Relaxed crystal structures

TcPd2 (Immm), relaxed in PBEsol:
{"group": "Immm", "cell": {"a": 2.689, "b": 3.914, "c": 8.075}, "sites": [["Tc", "2a", 0, 0, 0], ["Pd", "4i", 0, 0, 0.3358]]}

Pd2Pt (Immm), relaxed in PBEsol:
{"group": "Immm", "cell": {"a": 2.743, "b": 3.892, "c": 8.25}, "sites": [["Pt", "2a", 0, 0, 0], ["Pd", "4i", 0, 0, 0.3338]]}

RuPd2 (Immm), relaxed in PBEsol:
{"group": "Immm", "cell": {"a": 2.706, "b": 3.847, "c": 8.119}, "sites": [["Ru", "2a", 0, 0, 0], ["Pd", "4i", 0, 0, 0.336]]}
